Relaxed structures from a DFT study of a neutral C atom on Si's site in clean Si(111)-2×2 with adatoms

They can include metastable forms and reference structures, such as a clean host or a free molecule. Learned potentials proposed many of the starting structures, and made any amorphous part.

A slab (CH12Si122), relaxed in r2SCAN+rVV10 with the first 36 atoms held:
135
Lattice="13.3149 0 0 6.6575 11.5311 0 0 0 27.5" pbc="T T F"
H 4.438 0 6
H 11.096 0 6
H 1.11 1.922 6
H 7.767 1.922 6
H 4.438 3.844 6
H 11.096 3.844 6
H 7.767 5.766 6
H 14.425 5.766 6
H 4.438 7.687 6
H 11.096 7.687 6
H 7.767 9.609 6
H 14.425 9.609 6
Si 4.438 0 7.49
Si 11.096 0 7.49
Si 1.11 1.922 7.49
Si 7.767 1.922 7.49
Si 4.438 3.844 7.49
Si 11.096 3.844 7.49
Si 7.767 5.766 7.49
Si 14.425 5.766 7.49
Si 4.438 7.687 7.49
Si 11.096 7.687 7.49
Si 7.767 9.609 7.49
Si 14.425 9.609 7.49
Si 0 0 8.275
Si 6.657 0 8.275
Si 3.329 1.922 8.275
Si 9.986 1.922 8.275
Si 6.658 3.844 8.275
Si 13.315 3.844 8.275
Si 3.329 5.766 8.275
Si 9.986 5.766 8.275
Si 6.657 7.687 8.275
Si 13.315 7.687 8.275
Si 9.986 9.609 8.275
Si 16.644 9.609 8.275
Si 0.006 0.006 10.621
Si 3.314 1.922 10.619
Si 9.986 1.922 10.633
Si 13.321 3.839 10.621
Si 6.659 3.852 10.621
Si 3.329 5.766 10.636
Si 9.978 5.769 10.621
Si 6.665 7.674 10.619
Si 13.322 7.701 10.62
Si 9.986 9.61 10.636
Si 16.636 9.607 10.621
Si 13.316 11.523 10.621
Si 2.219 0.001 11.431
Si 5.54 1.922 11.354
Si 12.209 1.922 11.42
Si 2.219 3.844 11.431
Si 8.875 3.847 11.42
Si 5.549 5.765 11.431
Si 12.209 5.773 11.354
Si 8.876 7.687 11.431
Si 15.534 7.688 11.431
Si 5.552 9.602 11.352
Si 12.206 9.61 11.431
Si 15.532 11.528 11.419
Si 5.531 1.922 13.68
Si 12.213 5.78 13.68
Si 5.557 9.594 13.678
Si 2.215 0.007 13.797
Si 12.217 1.923 13.779
Si 2.216 3.839 13.797
Si 8.871 3.854 13.779
Si 5.555 5.766 13.797
Si 8.873 7.681 13.797
Si 15.53 7.694 13.797
Si 12.212 9.61 13.797
Si 15.528 11.522 13.779
Si 4.455 0.029 14.542
Si 7.718 1.923 14.496
Si 4.455 3.816 14.541
Si 11.12 3.887 14.497
Si 14.392 5.765 14.542
Si 4.454 7.716 14.541
Si 11.111 7.659 14.542
Si 7.735 9.61 14.541
Si 17.779 11.487 14.491
Si 14.423 1.923 14.616
Si 7.768 5.764 14.617
Si 14.425 9.611 14.615
Si 7.668 1.922 16.84
Si 11.144 3.928 16.841
Si 17.809 11.435 16.834
Si 4.484 0.069 16.902
Si 4.487 3.774 16.901
Si 14.341 5.76 16.902
Si 11.132 7.61 16.901
Si 17.789 7.761 16.9
Si 7.685 9.615 16.9
Si 14.42 1.924 16.992
Si 7.769 5.763 16.994
Si 14.425 9.614 16.992
Si 9.991 1.909 17.09
Si 3.329 5.763 17.321
Si 9.987 9.607 17.321
Si 6.674 0.005 17.816
Si 13.306 0.014 17.811
Si 3.32 1.923 17.807
Si 6.676 3.842 17.817
Si 13.302 3.831 17.817
Si 9.979 5.748 17.818
Si 6.661 7.682 17.808
Si 13.318 7.695 17.807
Si 16.637 9.624 17.811
Si 9.969 1.965 19.328
Si 16.637 5.78 19.598
Si 9.981 9.624 19.598
Si 6.632 0.186 20.225
Si 3.453 1.933 20.208
Si 6.625 3.675 20.227
Si 13.17 3.96 20.227
Si 10.15 5.711 20.228
Si 13.246 7.586 20.208
Si 6.591 7.804 20.209
Si 16.808 9.689 20.218
Si 19.824 11.429 20.218
Si 9.033 0.284 20.703
Si 11.885 1.929 20.703
Si 9.026 3.586 20.707
Si 15.55 3.946 20.724
Si 5.452 5.744 20.724
Si 15.6 7.637 20.72
Si 8.946 7.761 20.725
Si 12.111 9.648 20.723
Si 8.889 11.45 20.72
Si 5.523 1.928 21.34
C 9.988 1.917 21.322
Si 12.214 5.792 21.341
Si 5.555 9.6 21.337
Si 16.64 5.776 22.002
Si 9.982 9.619 22.002

A slab (CH12Si122), relaxed in r2SCAN+rVV10 with the first 36 atoms held:
135
Lattice="13.3149 0 0 6.6575 11.5311 0 0 0 27.5" pbc="T T F"
H 4.438 0 6
H 11.096 0 6
H 1.11 1.922 6
H 7.767 1.922 6
H 4.438 3.844 6
H 11.096 3.844 6
H 7.767 5.766 6
H 14.425 5.766 6
H 4.438 7.687 6
H 11.096 7.687 6
H 7.767 9.609 6
H 14.425 9.609 6
Si 4.438 0 7.49
Si 11.096 0 7.49
Si 1.11 1.922 7.49
Si 7.767 1.922 7.49
Si 4.438 3.844 7.49
Si 11.096 3.844 7.49
Si 7.767 5.766 7.49
Si 14.425 5.766 7.49
Si 4.438 7.687 7.49
Si 11.096 7.687 7.49
Si 7.767 9.609 7.49
Si 14.425 9.609 7.49
Si 0 0 8.275
Si 6.657 0 8.275
Si 3.329 1.922 8.275
Si 9.986 1.922 8.275
Si 6.658 3.844 8.275
Si 13.315 3.844 8.275
Si 3.329 5.766 8.275
Si 9.986 5.766 8.275
Si 6.657 7.687 8.275
Si 13.315 7.687 8.275
Si 9.986 9.609 8.275
Si 16.644 9.609 8.275
Si 0.004 0.005 10.62
Si 3.318 1.922 10.62
Si 9.987 1.92 10.633
Si 13.321 3.836 10.624
Si 6.659 3.852 10.62
Si 9.979 5.768 10.62
Si 16.642 5.765 10.632
Si 6.661 7.682 10.624
Si 13.32 7.697 10.62
Si 9.987 9.611 10.632
Si 16.637 9.608 10.62
Si 13.318 11.522 10.624
Si 2.218 0.001 11.423
Si 5.544 1.921 11.36
Si 12.209 1.919 11.423
Si 2.222 3.843 11.431
Si 8.876 3.845 11.414
Si 5.545 5.767 11.423
Si 12.208 5.768 11.36
Si 8.877 7.691 11.423
Si 15.534 7.689 11.423
Si 12.205 9.606 11.431
Si 18.862 9.611 11.371
Si 15.535 11.526 11.423
Si 5.54 1.919 13.689
Si 12.212 5.771 13.689
Si 18.86 9.613 13.706
Si 2.214 0.005 13.785
Si 12.218 1.917 13.784
Si 2.224 3.837 13.796
Si 8.872 3.852 13.771
Si 5.548 5.767 13.784
Si 8.875 7.688 13.784
Si 15.532 7.695 13.785
Si 12.208 9.601 13.796
Si 15.532 11.518 13.784
Si 4.45 0.023 14.53
Si 7.734 1.919 14.498
Si 4.465 3.814 14.547
Si 11.115 3.871 14.498
Si 14.399 5.767 14.529
Si 11.108 7.65 14.547
Si 17.766 7.718 14.538
Si 7.734 9.613 14.538
Si 17.766 11.509 14.546
Si 1.115 1.921 14.608
Si 7.764 5.772 14.578
Si 14.422 9.604 14.608
Si 7.686 1.916 16.844
Si 11.141 3.911 16.844
Si 4.472 0.066 16.883
Si 4.498 3.777 16.91
Si 7.763 5.773 16.938
Si 14.351 5.769 16.883
Si 11.124 7.602 16.91
Si 17.788 7.76 16.896
Si 7.686 9.615 16.896
Si 17.793 11.462 16.911
Si 1.121 1.926 16.982
Si 14.416 9.602 16.982
Si 9.983 1.928 17.268
Si 3.333 5.765 17.321
Si 9.984 9.606 17.321
Si 13.321 0.021 17.812
Si 3.334 1.922 17.809
Si 13.319 3.841 17.777
Si 6.708 3.852 17.784
Si 9.954 5.726 17.784
Si 6.661 7.681 17.795
Si 13.312 7.683 17.809
Si 16.623 9.614 17.812
Si 13.316 11.526 17.777
Si 9.826 2.2 19.521
Si 3.419 5.731 19.594
Si 9.971 9.514 19.594
Si 6.564 0.11 20.175
Si 3.543 1.938 20.206
Si 6.975 3.702 20.172
Si 13.266 3.98 20.175
Si 9.95 5.42 20.172
Si 13.194 7.51 20.206
Si 6.582 7.818 20.198
Si 16.755 9.677 20.215
Si 19.858 11.469 20.215
C 8.976 3.672 20.471
Si 8.888 0.249 20.652
Si 11.984 2.036 20.652
Si 2.305 3.934 20.722
Si 5.563 5.709 20.684
Si 8.918 7.647 20.684
Si 15.6 7.568 20.723
Si 12.085 9.58 20.722
Si 8.947 11.415 20.723
Si 5.689 1.988 21.251
Si 12.078 5.677 21.251
Si 18.851 9.631 21.299
Si 9.775 2.288 21.855
Si 3.396 5.751 21.996
Si 9.966 9.544 21.996

A slab (CH12Si122), relaxed in r2SCAN+rVV10 with the first 36 atoms held:
135
Lattice="13.3149 0 0 6.6575 11.5311 0 0 0 27.5" pbc="T T F"
H 4.438 0 6
H 11.096 0 6
H 1.11 1.922 6
H 7.767 1.922 6
H 4.438 3.844 6
H 11.096 3.844 6
H 7.767 5.766 6
H 14.425 5.766 6
H 4.438 7.687 6
H 11.096 7.687 6
H 7.767 9.609 6
H 14.425 9.609 6
Si 4.438 0 7.49
Si 11.096 0 7.49
Si 1.11 1.922 7.49
Si 7.767 1.922 7.49
Si 4.438 3.844 7.49
Si 11.096 3.844 7.49
Si 7.767 5.766 7.49
Si 14.425 5.766 7.49
Si 4.438 7.687 7.49
Si 11.096 7.687 7.49
Si 7.767 9.609 7.49
Si 14.425 9.609 7.49
Si 0 0 8.275
Si 6.657 0 8.275
Si 3.329 1.922 8.275
Si 9.986 1.922 8.275
Si 6.658 3.844 8.275
Si 13.315 3.844 8.275
Si 3.329 5.766 8.275
Si 9.986 5.766 8.275
Si 6.657 7.687 8.275
Si 13.315 7.687 8.275
Si 9.986 9.609 8.275
Si 16.644 9.609 8.275
Si 13.317 0.007 10.621
Si 3.319 1.922 10.621
Si 9.986 1.922 10.633
Si 13.317 3.837 10.621
Si 6.662 3.852 10.621
Si 3.328 5.766 10.633
Si 9.979 5.767 10.621
Si 6.662 7.682 10.621
Si 13.32 7.694 10.621
Si 9.986 9.609 10.633
Si 16.636 9.608 10.621
Si 13.32 11.523 10.621
Si 2.216 0 11.423
Si 5.548 1.922 11.359
Si 12.206 1.922 11.426
Si 8.878 3.846 11.423
Si 15.531 3.844 11.423
Si 5.549 5.768 11.423
Si 12.205 5.766 11.366
Si 8.876 7.687 11.426
Si 15.534 7.688 11.426
Si 5.548 9.609 11.366
Si 12.207 9.607 11.423
Si 15.535 11.529 11.423
Si 5.548 1.922 13.689
Si 12.205 5.766 13.699
Si 5.548 9.609 13.699
Si 2.212 0.004 13.784
Si 12.213 1.922 13.788
Si 15.527 3.84 13.784
Si 8.877 3.852 13.784
Si 5.554 5.77 13.784
Si 8.873 7.681 13.788
Si 15.53 7.694 13.788
Si 12.212 9.605 13.784
Si 15.534 11.523 13.784
Si 4.452 0.024 14.516
Si 7.739 1.922 14.516
Si 4.452 3.82 14.515
Si 11.114 3.87 14.536
Si 14.393 5.768 14.536
Si 11.11 7.659 14.536
Si 17.767 7.716 14.536
Si 7.735 9.607 14.536
Si 17.771 11.504 14.536
Si 1.111 1.922 14.602
Si 7.766 5.764 14.602
Si 14.424 9.611 14.602
Si 4.477 0.068 16.866
Si 7.689 1.923 16.865
Si 4.477 3.777 16.865
Si 11.137 3.91 16.894
Si 14.346 5.77 16.894
Si 11.131 7.618 16.893
Si 17.789 7.757 16.894
Si 7.689 9.606 16.894
Si 17.795 11.466 16.893
Si 14.421 1.923 16.973
Si 7.768 5.769 16.973
Si 14.425 9.608 16.973
Si 9.983 1.922 17.316
Si 3.33 5.763 17.316
Si 9.987 9.611 17.316
Si 0.01 0.009 17.799
Si 3.325 1.922 17.772
Si 6.659 3.848 17.772
Si 13.325 3.836 17.8
Si 9.973 5.761 17.799
Si 6.659 7.675 17.799
Si 13.317 7.701 17.799
Si 16.631 9.614 17.799
Si 13.316 11.529 17.772
Si 9.973 1.926 19.594
Si 3.333 5.76 19.594
Si 9.99 9.623 19.594
Si 6.463 0.337 20.157
Si 3.714 1.925 20.156
Si 6.463 3.512 20.156
Si 13.303 3.951 20.201
Si 10.082 5.725 20.2
Si 13.228 7.628 20.2
Si 6.571 7.751 20.201
Si 16.739 9.655 20.2
Si 6.645 11.428 20.2
C 5.547 1.924 20.411
Si 8.849 0.157 20.736
Si 12.101 1.924 20.701
Si 8.849 3.692 20.736
Si 2.366 3.9 20.736
Si 5.426 5.667 20.736
Si 15.584 7.601 20.701
Si 8.928 7.779 20.701
Si 12.084 9.712 20.736
Si 9.022 11.479 20.736
Si 12.205 5.768 21.288
Si 18.862 9.611 21.287
Si 9.99 1.924 22.002
Si 16.64 5.772 22.002
Si 9.983 9.607 22.001

A slab (CH12Si122), relaxed in r2SCAN+rVV10 with the first 36 atoms held:
135
Lattice="13.3149 0 0 6.6575 11.5311 0 0 0 27.5" pbc="T T F"
H 4.438 0 6
H 11.096 0 6
H 1.11 1.922 6
H 7.767 1.922 6
H 4.438 3.844 6
H 11.096 3.844 6
H 7.767 5.766 6
H 14.425 5.766 6
H 4.438 7.687 6
H 11.096 7.687 6
H 7.767 9.609 6
H 14.425 9.609 6
Si 4.438 0 7.49
Si 11.096 0 7.49
Si 1.11 1.922 7.49
Si 7.767 1.922 7.49
Si 4.438 3.844 7.49
Si 11.096 3.844 7.49
Si 7.767 5.766 7.49
Si 14.425 5.766 7.49
Si 4.438 7.687 7.49
Si 11.096 7.687 7.49
Si 7.767 9.609 7.49
Si 14.425 9.609 7.49
Si 0 0 8.275
Si 6.657 0 8.275
Si 3.329 1.922 8.275
Si 9.986 1.922 8.275
Si 6.658 3.844 8.275
Si 13.315 3.844 8.275
Si 3.329 5.766 8.275
Si 9.986 5.766 8.275
Si 6.657 7.687 8.275
Si 13.315 7.687 8.275
Si 9.986 9.609 8.275
Si 16.644 9.609 8.275
Si 13.317 0.01 10.62
Si 3.332 1.922 10.625
Si 9.986 1.922 10.631
Si 13.317 3.835 10.62
Si 6.665 3.85 10.62
Si 3.329 5.766 10.63
Si 9.977 5.763 10.62
Si 6.656 7.69 10.625
Si 13.313 7.685 10.625
Si 9.986 9.609 10.63
Si 16.634 9.613 10.62
Si 13.322 11.525 10.62
Si 2.218 0.003 11.415
Si 8.877 0.001 11.425
Si 5.562 1.922 11.382
Si 12.204 1.922 11.425
Si 2.218 3.841 11.415
Si 8.877 3.843 11.425
Si 5.55 5.766 11.415
Si 12.198 5.753 11.382
Si 8.875 7.686 11.415
Si 15.532 7.689 11.415
Si 12.208 9.609 11.415
Si 18.855 9.622 11.382
Si 5.582 1.922 13.722
Si 12.188 5.736 13.722
Si 18.846 9.639 13.722
Si 2.216 0.008 13.771
Si 12.207 1.922 13.786
Si 2.215 3.836 13.771
Si 8.875 3.846 13.786
Si 5.557 5.767 13.771
Si 8.871 7.68 13.771
Si 15.529 7.695 13.771
Si 12.214 9.609 13.771
Si 15.533 11.529 13.786
Si 4.454 0.027 14.51
Si 4.454 3.816 14.509
Si 14.393 5.766 14.51
Si 4.454 7.715 14.509
Si 11.112 7.66 14.509
Si 7.736 9.609 14.51
Si 11.09 0.01 14.58
Si 1.11 1.922 14.589
Si 7.779 1.922 14.58
Si 11.09 3.834 14.58
Si 7.767 5.766 14.589
Si 14.424 9.609 14.589
Si 11.095 0.002 16.948
Si 4.468 0.07 16.857
Si 7.77 1.922 16.948
Si 4.469 3.774 16.857
Si 11.094 3.842 16.948
Si 14.349 5.775 16.857
Si 11.141 7.626 16.857
Si 4.483 7.748 16.857
Si 7.692 9.601 16.857
Si 14.423 1.923 16.957
Si 7.767 5.766 16.957
Si 14.424 9.611 16.957
Si 3.329 5.765 17.285
Si 9.987 9.609 17.285
Si 6.651 0.002 17.744
Si 6.651 3.843 17.744
Si 13.317 3.85 17.745
Si 9.99 5.771 17.744
Si 16.647 9.605 17.744
Si 6.66 11.526 17.744
Si 3.319 1.922 17.773
Si 9.986 1.922 17.786
Si 6.662 7.68 17.773
Si 13.32 7.696 17.773
Si 16.641 5.771 19.56
Si 9.983 9.615 19.56
C 9.984 1.927 19.702
Si 6.612 0.159 20.121
Si 6.612 3.688 20.12
Si 13.2 3.963 20.121
Si 10.144 5.728 20.12
Si 16.802 9.653 20.12
Si 19.855 11.417 20.119
Si 3.476 1.925 20.172
Si 13.239 7.562 20.172
Si 6.583 7.817 20.172
Si 9.023 0.256 20.477
Si 11.911 1.924 20.477
Si 9.022 3.592 20.476
Si 15.565 3.933 20.678
Si 5.456 5.751 20.678
Si 15.592 7.621 20.677
Si 8.936 7.759 20.678
Si 12.113 9.628 20.678
Si 8.905 11.448 20.678
Si 5.567 1.923 21.272
Si 12.195 5.75 21.272
Si 18.852 9.629 21.272
Si 9.985 1.924 21.827
Si 16.643 5.768 21.966
Si 9.985 9.611 21.967

A slab (CH12Si122), relaxed in r2SCAN+rVV10 with the first 36 atoms held:
135
Lattice="13.3149 0 0 6.6575 11.5311 0 0 0 27.5" pbc="T T F"
H 4.438 0 6
H 11.096 0 6
H 1.11 1.922 6
H 7.767 1.922 6
H 4.438 3.844 6
H 11.096 3.844 6
H 7.767 5.766 6
H 14.425 5.766 6
H 4.438 7.687 6
H 11.096 7.687 6
H 7.767 9.609 6
H 14.425 9.609 6
Si 4.438 0 7.49
Si 11.096 0 7.49
Si 1.11 1.922 7.49
Si 7.767 1.922 7.49
Si 4.438 3.844 7.49
Si 11.096 3.844 7.49
Si 7.767 5.766 7.49
Si 14.425 5.766 7.49
Si 4.438 7.687 7.49
Si 11.096 7.687 7.49
Si 7.767 9.609 7.49
Si 14.425 9.609 7.49
Si 0 0 8.275
Si 6.657 0 8.275
Si 3.329 1.922 8.275
Si 9.986 1.922 8.275
Si 6.658 3.844 8.275
Si 13.315 3.844 8.275
Si 3.329 5.766 8.275
Si 9.986 5.766 8.275
Si 6.657 7.687 8.275
Si 13.315 7.687 8.275
Si 9.986 9.609 8.275
Si 16.644 9.609 8.275
Si 0.003 0.007 10.619
Si 3.32 1.923 10.621
Si 9.985 1.922 10.632
Si 13.324 3.836 10.624
Si 6.662 3.852 10.619
Si 3.329 5.765 10.632
Si 9.976 5.766 10.622
Si 6.662 7.679 10.622
Si 13.319 7.694 10.619
Si 9.984 9.606 10.635
Si 16.632 9.614 10.624
Si 13.32 11.524 10.621
Si 2.217 0.001 11.42
Si 8.873 0.005 11.436
Si 5.548 1.923 11.357
Si 12.206 1.922 11.42
Si 2.225 3.843 11.436
Si 8.875 3.844 11.422
Si 5.549 5.764 11.422
Si 12.205 5.765 11.359
Si 8.874 7.683 11.435
Si 15.533 7.688 11.42
Si 5.547 9.609 11.359
Si 12.207 9.609 11.42
Si 5.548 1.922 13.685
Si 12.205 5.764 13.688
Si 5.547 9.608 13.688
Si 2.213 0.007 13.779
Si 8.866 0.006 13.805
Si 12.212 1.921 13.78
Si 2.229 3.838 13.805
Si 8.87 3.848 13.782
Si 5.555 5.763 13.782
Si 8.869 7.674 13.802
Si 15.53 7.693 13.78
Si 12.214 9.608 13.779
Si 4.454 0.026 14.512
Si 11.111 3.87 14.52
Si 14.391 5.766 14.527
Si 4.453 7.713 14.52
Si 11.116 7.66 14.526
Si 7.733 9.613 14.527
Si 17.77 11.502 14.527
Si 7.719 1.941 14.552
Si 14.422 1.922 14.6
Si 4.479 3.812 14.551
Si 7.758 5.749 14.613
Si 14.426 9.607 14.6
Si 4.479 0.072 16.861
Si 7.672 1.951 16.918
Si 4.511 3.775 16.917
Si 11.13 3.909 16.873
Si 14.335 5.766 16.881
Si 11.145 7.625 16.881
Si 4.477 7.751 16.873
Si 7.688 9.621 16.881
Si 17.798 11.453 16.88
Si 14.417 1.926 16.969
Si 7.747 5.734 16.988
Si 14.43 9.605 16.969
Si 9.982 1.911 17.269
Si 3.323 5.756 17.268
Si 9.989 9.613 17.289
Si 13.316 0.016 17.806
Si 3.318 1.921 17.765
Si 13.309 3.837 17.792
Si 9.97 5.772 17.759
Si 6.67 7.677 17.76
Si 13.328 7.697 17.807
Si 16.639 9.601 17.792
Si 13.319 11.522 17.766
Si 6.663 3.855 17.981
Si 9.875 1.958 19.534
Si 3.405 5.693 19.533
Si 10.013 9.666 19.562
C 6.67 3.873 19.97
Si 6.588 0.225 20.14
Si 3.553 1.977 20.138
Si 13.222 3.974 20.193
Si 10.041 5.76 20.15
Si 13.265 7.564 20.213
Si 6.62 7.733 20.152
Si 16.8 9.597 20.192
Si 19.884 11.429 20.212
Si 8.613 3.804 20.464
Si 5.639 5.519 20.465
Si 8.902 0.088 20.688
Si 11.971 1.973 20.715
Si 2.278 3.912 20.687
Si 15.691 7.514 20.714
Si 8.952 7.824 20.657
Si 12.118 9.68 20.698
Si 8.976 11.495 20.698
Si 5.782 2.335 20.981
Si 12.138 5.756 21.284
Si 5.569 9.549 21.285
Si 9.762 2.015 21.932
Si 3.52 5.619 21.931
Si 9.998 9.635 21.975

A slab (CH12Si122), relaxed in r2SCAN+rVV10 with the first 36 atoms held:
135
Lattice="13.3149 0 0 6.6575 11.5311 0 0 0 27.5" pbc="T T F"
H 4.438 0 6
H 11.096 0 6
H 1.11 1.922 6
H 7.767 1.922 6
H 4.438 3.844 6
H 11.096 3.844 6
H 7.767 5.766 6
H 14.425 5.766 6
H 4.438 7.687 6
H 11.096 7.687 6
H 7.767 9.609 6
H 14.425 9.609 6
Si 4.438 0 7.49
Si 11.096 0 7.49
Si 1.11 1.922 7.49
Si 7.767 1.922 7.49
Si 4.438 3.844 7.49
Si 11.096 3.844 7.49
Si 7.767 5.766 7.49
Si 14.425 5.766 7.49
Si 4.438 7.687 7.49
Si 11.096 7.687 7.49
Si 7.767 9.609 7.49
Si 14.425 9.609 7.49
Si 0 0 8.275
Si 6.657 0 8.275
Si 3.329 1.922 8.275
Si 9.986 1.922 8.275
Si 6.658 3.844 8.275
Si 13.315 3.844 8.275
Si 3.329 5.766 8.275
Si 9.986 5.766 8.275
Si 6.657 7.687 8.275
Si 13.315 7.687 8.275
Si 9.986 9.609 8.275
Si 16.644 9.609 8.275
Si 0.006 0.007 10.619
Si 3.336 1.922 10.629
Si 9.986 1.922 10.627
Si 13.321 3.837 10.619
Si 6.66 3.852 10.619
Si 3.329 5.766 10.631
Si 9.977 5.767 10.619
Si 6.654 7.694 10.629
Si 13.311 7.681 10.629
Si 9.986 9.609 10.631
Si 16.635 9.608 10.619
Si 13.318 11.523 10.619
Si 2.222 0.004 11.419
Si 5.568 1.922 11.39
Si 12.209 1.922 11.408
Si 2.222 3.84 11.419
Si 8.875 3.847 11.408
Si 12.195 5.748 11.39
Si 5.55 5.77 11.419
Si 8.872 7.688 11.419
Si 15.53 7.687 11.419
Si 12.207 9.605 11.419
Si 18.853 9.627 11.39
Si 15.532 11.528 11.407
Si 5.588 1.922 13.735
Si 12.185 5.73 13.735
Si 18.843 9.644 13.735
Si 2.218 0.011 13.778
Si 12.211 1.922 13.76
Si 2.218 3.833 13.778
Si 8.874 3.849 13.76
Si 5.558 5.77 13.778
Si 8.868 7.681 13.778
Si 15.526 7.694 13.778
Si 12.215 9.605 13.778
Si 15.531 11.526 13.76
Si 4.46 0.027 14.517
Si 4.46 3.817 14.516
Si 14.39 5.76 14.517
Si 11.109 7.655 14.516
Si 17.766 7.719 14.516
Si 7.733 9.614 14.516
Si 11.079 0.029 14.566
Si 7.8 1.922 14.566
Si 14.42 1.922 14.594
Si 11.079 3.815 14.566
Si 7.769 5.762 14.594
Si 14.427 9.613 14.594
Si 4.525 0.08 16.863
Si 10.958 0.238 16.928
Si 8.041 1.922 16.928
Si 10.958 3.606 16.928
Si 4.526 3.764 16.862
Si 14.312 5.73 16.863
Si 11.121 7.572 16.862
Si 17.778 7.803 16.863
Si 7.654 9.646 16.863
Si 1.115 1.923 16.965
Si 7.764 5.771 16.965
Si 14.421 9.605 16.965
Si 3.329 5.765 17.282
Si 9.986 9.609 17.282
C 9.986 1.921 17.374
Si 6.75 0.048 17.748
Si 13.227 0.057 17.748
Si 6.75 3.796 17.747
Si 13.227 3.788 17.748
Si 9.981 5.661 17.747
Si 16.638 9.714 17.748
Si 3.337 1.922 17.767
Si 6.653 7.696 17.767
Si 13.311 7.68 17.767
Si 9.984 1.928 19.282
Si 16.64 5.771 19.555
Si 9.984 9.615 19.555
Si 6.593 0.121 20.141
Si 6.591 3.727 20.139
Si 13.243 3.96 20.141
Si 10.121 5.765 20.139
Si 16.779 9.617 20.14
Si 19.899 11.418 20.14
Si 3.475 1.925 20.167
Si 13.239 7.562 20.167
Si 6.583 7.817 20.167
Si 8.946 0.124 20.541
Si 12.064 1.924 20.541
Si 8.945 3.725 20.539
Si 15.588 3.94 20.672
Si 5.438 5.768 20.671
Si 15.586 7.598 20.672
Si 8.93 7.784 20.672
Si 12.096 9.611 20.672
Si 8.929 11.441 20.672
Si 5.567 1.924 21.246
Si 12.194 5.75 21.246
Si 18.852 9.628 21.247
Si 9.985 1.923 21.789
Si 16.643 5.768 21.961
Si 9.985 9.611 21.961

A slab (CH12Si122), relaxed in r2SCAN+rVV10 with the first 36 atoms held:
135
Lattice="13.3149 0 0 6.6575 11.5311 0 0 0 27.5" pbc="T T F"
H 4.438 0 6
H 11.096 0 6
H 1.11 1.922 6
H 7.767 1.922 6
H 4.438 3.844 6
H 11.096 3.844 6
H 7.767 5.766 6
H 14.425 5.766 6
H 4.438 7.687 6
H 11.096 7.687 6
H 7.767 9.609 6
H 14.425 9.609 6
Si 4.438 0 7.49
Si 11.096 0 7.49
Si 1.11 1.922 7.49
Si 7.767 1.922 7.49
Si 4.438 3.844 7.49
Si 11.096 3.844 7.49
Si 7.767 5.766 7.49
Si 14.425 5.766 7.49
Si 4.438 7.687 7.49
Si 11.096 7.687 7.49
Si 7.767 9.609 7.49
Si 14.425 9.609 7.49
Si 0 0 8.275
Si 6.657 0 8.275
Si 3.329 1.922 8.275
Si 9.986 1.922 8.275
Si 6.658 3.844 8.275
Si 13.315 3.844 8.275
Si 3.329 5.766 8.275
Si 9.986 5.766 8.275
Si 6.657 7.687 8.275
Si 13.315 7.687 8.275
Si 9.986 9.609 8.275
Si 16.644 9.609 8.275
Si 13.318 0.008 10.619
Si 3.318 1.92 10.62
Si 9.988 1.922 10.632
Si 13.331 3.837 10.627
Si 6.662 3.852 10.615
Si 9.98 5.766 10.62
Si 16.643 5.767 10.632
Si 6.661 7.682 10.62
Si 13.32 7.694 10.619
Si 9.98 9.599 10.64
Si 16.629 9.62 10.627
Si 13.318 11.522 10.62
Si 5.547 1.921 11.345
Si 8.868 0.014 11.444
Si 12.209 1.924 11.421
Si 2.235 3.843 11.444
Si 8.878 3.845 11.411
Si 5.548 5.768 11.411
Si 12.209 5.764 11.36
Si 8.868 7.673 11.445
Si 15.534 7.692 11.421
Si 12.204 9.606 11.421
Si 18.86 9.612 11.36
Si 8.874 11.528 11.421
Si 5.548 1.922 13.668
Si 12.209 5.763 13.69
Si 18.858 9.612 13.69
Si 2.212 0.001 13.781
Si 8.857 0.019 13.819
Si 12.214 1.926 13.78
Si 2.245 3.837 13.819
Si 8.87 3.85 13.766
Si 5.557 5.763 13.766
Si 8.858 7.656 13.82
Si 15.533 7.697 13.78
Si 12.21 9.604 13.781
Si 4.454 0.028 14.507
Si 11.108 3.872 14.519
Si 14.401 5.765 14.523
Si 4.456 7.713 14.519
Si 11.108 7.653 14.527
Si 7.731 9.603 14.527
Si 17.765 11.51 14.522
Si 1.113 1.922 14.599
Si 7.706 1.964 14.559
Si 4.505 3.812 14.559
Si 7.742 5.723 14.635
Si 14.423 9.612 14.599
Si 4.471 0.058 16.856
Si 7.536 2.182 16.924
Si 4.779 3.774 16.924
Si 11.142 3.912 16.872
Si 14.411 5.754 16.872
Si 11.096 7.577 16.877
Si 17.788 7.762 16.873
Si 7.671 9.555 16.877
Si 17.75 11.513 16.871
Si 1.157 1.937 16.964
Si 7.606 5.487 17.017
Si 14.412 9.659 16.965
Si 9.882 1.987 17.267
Si 3.438 5.708 17.268
Si 9.977 9.593 17.285
C 6.652 3.835 17.605
Si 13.315 0.01 17.786
Si 6.65 0.089 17.753
Si 3.408 1.96 17.752
Si 13.335 3.842 17.781
Si 9.891 5.704 17.765
Si 6.651 7.575 17.765
Si 13.323 7.693 17.787
Si 16.631 9.626 17.781
Si 10.066 1.907 19.526
Si 16.581 5.832 19.526
Si 6.601 3.751 19.635
Si 9.997 9.638 19.559
Si 6.591 0.151 20.134
Si 3.49 1.943 20.133
Si 13.255 3.986 20.182
Si 10.131 5.777 20.154
Si 13.245 7.586 20.193
Si 6.591 7.819 20.154
Si 16.794 9.632 20.182
Si 6.598 11.423 20.192
Si 8.885 3.768 20.51
Si 5.472 5.737 20.507
Si 8.93 0.118 20.67
Si 12.098 1.944 20.693
Si 2.292 3.951 20.67
Si 15.602 7.61 20.693
Si 8.939 7.798 20.67
Si 12.102 9.641 20.686
Si 8.951 11.462 20.685
Si 5.654 2.11 21.042
Si 12.195 5.778 21.281
Si 5.562 9.608 21.281
Si 9.874 1.998 21.913
Si 3.448 5.708 21.913
Si 9.99 9.621 21.965
